Relaxed structures: MgTe/MgS0.375Te0.625 on MgS0.1875Te0.8125(001)

Each layer is strained to the substrate's lattice, and an alloy is one quasirandom cell.

Bulk MgTe, strained in its (001) plane (MgTe), relaxed in r2SCAN+rVV10:
{"group": "C2", "cell": {"a": 6.301, "b": 6.301, "c": 4.575, "beta": 133.52}, "sites": [["Mg", "2b", 0, 0.8749, 0.5], ["Te", "2a", 0, 0.1251, 0]]}

Bulk MgS0.375Te0.625, strained in its (001) plane (16 Mg, 6 S and 10 Te atoms), relaxed in r2SCAN+rVV10:
32
Lattice="8.911 0 0 0 8.911 0 0 0 11.7497" pbc="T T T"
Mg 4.259 0.205 0.819
Mg 4.26 4.252 0.821
Mg 0.206 0.022 1.04
Mg 0.208 4.43 1.041
Te 6.618 0.057 2.296
Te 6.62 4.368 2.298
S 2.31 0.062 2.353
S 2.31 4.381 2.355
Mg 2.426 6.676 3.489
Mg 2.255 2.217 3.681
Mg 6.488 6.667 3.783
Mg 6.667 2.209 3.995
S 0.072 2.225 4.987
S 4.383 2.225 5.016
Te 0.078 6.682 5.01
S 4.374 6.681 5.021
Mg 4.425 0.01 6.193
Mg 4.424 4.443 6.193
Mg 0.03 0.205 6.408
Mg 0.029 4.248 6.407
Te 6.618 0.078 7.943
Te 6.618 4.398 7.943
Te 2.299 0.073 7.954
Te 2.297 4.409 7.955
Mg 2.208 6.7 9.483
Mg 6.66 6.697 9.537
Mg 2.428 2.243 9.656
Mg 6.484 2.241 9.736
Te 0.055 2.227 11.114
S 4.4 2.231 11.135
Te 0.025 6.683 11.167
Te 4.396 6.685 11.166

A superlattice of the two layers (48 Mg, 11 S and 37 Te atoms), relaxed in r2SCAN:
96
Lattice="8.911 0 0 0 8.911 0 0 0 37.5301" pbc="T T T"
Mg 4.396 0.006 0.594
Mg 4.396 4.449 0.594
Mg 0.061 0.17 0.717
Mg 0.061 4.284 0.717
Te 6.653 0.024 2.263
Te 6.653 4.429 2.263
Te 2.265 0.023 2.383
Te 2.265 4.43 2.383
Mg 6.686 6.682 3.932
Mg 6.653 2.227 3.983
Mg 2.228 6.682 4.011
Mg 2.261 2.226 4.064
Te 4.48 2.227 5.725
Te 8.891 2.227 5.668
Te 4.478 6.682 5.661
Te 8.891 6.682 5.657
Mg 8.906 4.457 7.348
Mg 8.906 8.908 7.348
Mg 4.462 4.472 7.369
Mg 4.462 8.892 7.369
Te 2.223 4.457 9.037
Te 6.689 4.457 9.039
Te 2.224 8.907 9.037
Te 6.689 8.907 9.039
Mg 2.228 2.227 10.723
Mg 6.683 2.227 10.712
Mg 2.229 6.682 10.725
Mg 6.683 6.682 10.713
Te 4.465 2.226 12.401
Te 8.901 2.227 12.397
Te 4.465 6.682 12.4
Te 8.902 6.682 12.39
Mg 4.483 4.455 14.083
Mg 8.883 4.46 14.071
Mg 4.483 8.909 14.083
Mg 8.883 8.904 14.071
Te 2.221 4.465 15.704
Te 2.221 8.899 15.704
Te 6.69 4.464 15.804
Te 6.69 8.9 15.804
Mg 2.199 2.226 17.348
Mg 2.221 6.682 17.384
Mg 6.714 2.227 17.482
Mg 6.689 6.682 17.519
Te 4.394 2.227 19.032
Te 0.07 2.227 19.129
Te 0.066 6.682 19.141
Te 4.389 6.682 19.119
Mg 4.246 0.047 20.74
Mg 4.246 4.407 20.74
Mg 0.215 0.002 20.818
Mg 0.215 4.451 20.818
S 2.266 0.033 22.241
Te 6.651 0.04 22.166
S 2.267 4.42 22.241
Te 6.652 4.413 22.166
Mg 2.385 6.682 23.44
Mg 2.247 2.226 23.572
Mg 6.508 6.682 23.709
Mg 6.67 2.227 23.845
S 0.06 2.227 24.911
S 4.389 2.227 24.923
S 4.375 6.682 24.943
Te 0.064 6.682 24.998
Mg 4.422 0.011 26.158
Mg 4.421 4.442 26.158
Mg 0.019 0.22 26.368
Mg 0.019 4.233 26.368
Te 2.292 0.067 27.927
Te 6.612 0.07 27.922
Te 2.291 4.387 27.927
Te 6.612 4.383 27.922
Mg 2.224 6.682 29.462
Mg 6.677 6.682 29.522
Mg 2.423 2.227 29.654
Mg 6.469 2.227 29.728
Te 0.045 2.227 31.133
S 4.394 2.227 31.148
Te 0.04 6.682 31.17
Te 4.408 6.682 31.167
Mg 4.269 0.201 32.602
Mg 4.269 4.252 32.602
Mg 0.206 0.017 32.82
Mg 0.207 4.436 32.82
S 2.316 0.069 34.142
Te 6.619 0.073 34.116
S 2.316 4.384 34.142
Te 6.619 4.38 34.116
Mg 2.455 6.682 35.29
Mg 2.264 2.226 35.51
Mg 6.469 6.682 35.615
Mg 6.667 2.227 35.835
Te 0.096 6.682 36.803
S 0.087 2.227 36.851
S 4.375 2.227 36.906
S 4.363 6.682 36.887
